Relaxed structures: Pca21 HfO2(100) on P21/c TaON(100)

1 cell of HfO2(100) on 1 of TaON(100), with [010] along [010]; the film is strained by +2.7% and +0.3% in the plane and −0.7% along its normal. The learned potential PET-MAD placed the film on the substrate, for up to three pairs of terminations. DFT then relaxed up to 6 Å on each side of the interface, with the rest of the substrate held and the rest of the film rigid, and the same atoms of each slab alone.

The interface (14 Hf, 16 N, 44 O and 16 Ta atoms), relaxed in r2SCAN+rVV10:
90
Lattice="5.0313 0 0 0 5.1739 0 0 0 50.4" pbc="T T F"
O 1.169 0.209 6.606
O 1.349 2.797 6.605
Ta 2.158 1.401 7.748
Ta 0.357 3.987 7.751
N 3.767 0.172 8.339
N 3.779 2.757 8.341
N 1.295 0.059 9.093
N 1.22 2.645 9.094
Ta 4.754 1.399 9.708
Ta 2.793 3.986 9.706
O 3.395 2.288 10.833
O 4.152 4.875 10.832
O 0.858 1.373 11.486
O 1.659 3.96 11.485
Ta 2.291 2.242 12.59
Ta 0.225 4.829 12.59
N 3.742 0.995 13.321
N 3.805 3.582 13.321
N 1.29 0.886 13.88
N 1.226 3.473 13.88
Ta 4.807 2.226 14.612
Ta 2.74 4.813 14.612
O 4.168 0.496 15.736
O 3.379 3.083 15.736
O 0.864 2.208 16.354
O 1.652 4.795 16.354
Ta 0.225 0.478 17.478
Ta 2.291 3.065 17.478
N 3.742 1.818 18.209
N 3.805 4.405 18.209
N 1.29 1.709 18.768
N 1.226 4.296 18.768
Ta 2.74 0.463 19.5
Ta 4.807 3.049 19.5
O 4.16 1.327 20.627
O 3.389 3.915 20.628
O 1.645 0.44 21.237
O 0.871 3.026 21.24
Ta 0.223 1.299 22.365
Ta 2.29 3.886 22.365
N 3.801 0.072 23.102
N 3.738 2.65 23.102
N 1.234 5.109 23.649
N 1.272 2.522 23.665
Ta 2.727 1.299 24.396
Ta 4.814 3.885 24.384
O 3.48 4.819 25.527
O 3.996 2.278 25.575
O 1.586 1.197 26.13
O 0.825 3.842 26.147
Hf 0.194 2.147 27.231
Hf 2.374 4.732 27.221
O 3.659 1.025 27.955
O 1.458 3.27 28.487
O 1.234 0.69 28.616
O 3.937 3.545 28.713
Hf 2.71 1.912 29.572
Hf 0.33 4.481 29.93
O 4.356 1.117 30.488
O 1.727 3.216 30.976
O 1.706 0.613 31.144
O 4.357 3.715 31.637
Hf 0.334 1.897 32.172
Hf 2.68 4.485 32.512
O 3.684 1.135 33.046
O 1.316 3.185 33.547
O 1.316 0.599 33.729
O 3.684 3.721 34.231
Hf 2.681 1.897 34.765
Hf 0.333 4.484 35.105
O 4.359 1.13 35.639
O 1.695 3.184 36.141
O 1.697 0.596 36.32
O 4.357 3.715 36.823
Hf 0.334 1.897 37.357
Hf 2.68 4.485 37.697
O 3.684 1.135 38.231
O 1.33 3.194 38.677
O 1.338 0.594 39.024
O 3.714 3.67 39.404
Hf 2.708 1.925 39.979
Hf 0.308 4.466 40.313
O 4.224 0.971 40.904
O 1.58 3.124 41.219
O 1.547 0.512 41.81
O 4.2 3.472 42.013
Hf 0.253 1.899 42.696
Hf 2.697 4.415 42.882
O 3.97 0.673 43.607
O 1.506 3.104 43.789

The strained slab of Pca21 HfO2(100) alone (14 Hf and 28 O atoms), relaxed in r2SCAN+rVV10:
42
Lattice="5.0313 0 0 0 5.1739 0 0 0 30.72" pbc="T T F"
O 1.51 0.493 6.513
O 4.08 3.247 6.715
Hf 0.329 1.8 7.426
Hf 2.768 4.468 7.607
O 3.843 0.878 8.292
O 1.461 3.094 8.495
O 1.418 0.545 9.076
O 3.806 3.568 9.409
Hf 2.705 1.873 9.984
Hf 0.303 4.507 10.318
O 4.337 1.086 10.893
O 1.671 3.18 11.273
O 1.689 0.611 11.616
O 4.354 3.719 12.063
Hf 0.33 1.9 12.598
Hf 2.677 4.488 12.938
O 3.681 1.138 13.472
O 1.312 3.189 13.973
O 1.312 0.602 14.155
O 3.681 3.724 14.657
Hf 2.677 1.9 15.191
Hf 0.33 4.487 15.531
O 4.355 1.133 16.066
O 1.692 3.187 16.567
O 1.694 0.599 16.746
O 4.354 3.719 17.249
Hf 0.33 1.9 17.783
Hf 2.677 4.488 18.123
O 3.681 1.138 18.657
O 1.327 3.198 19.103
O 1.335 0.598 19.451
O 3.711 3.673 19.83
Hf 2.705 1.928 20.405
Hf 0.304 4.47 20.739
O 4.22 0.975 21.33
O 1.576 3.127 21.645
O 1.544 0.515 22.236
O 4.196 3.476 22.44
Hf 0.249 1.902 23.122
Hf 2.694 4.418 23.308
O 3.967 0.676 24.033
O 1.503 3.107 24.216
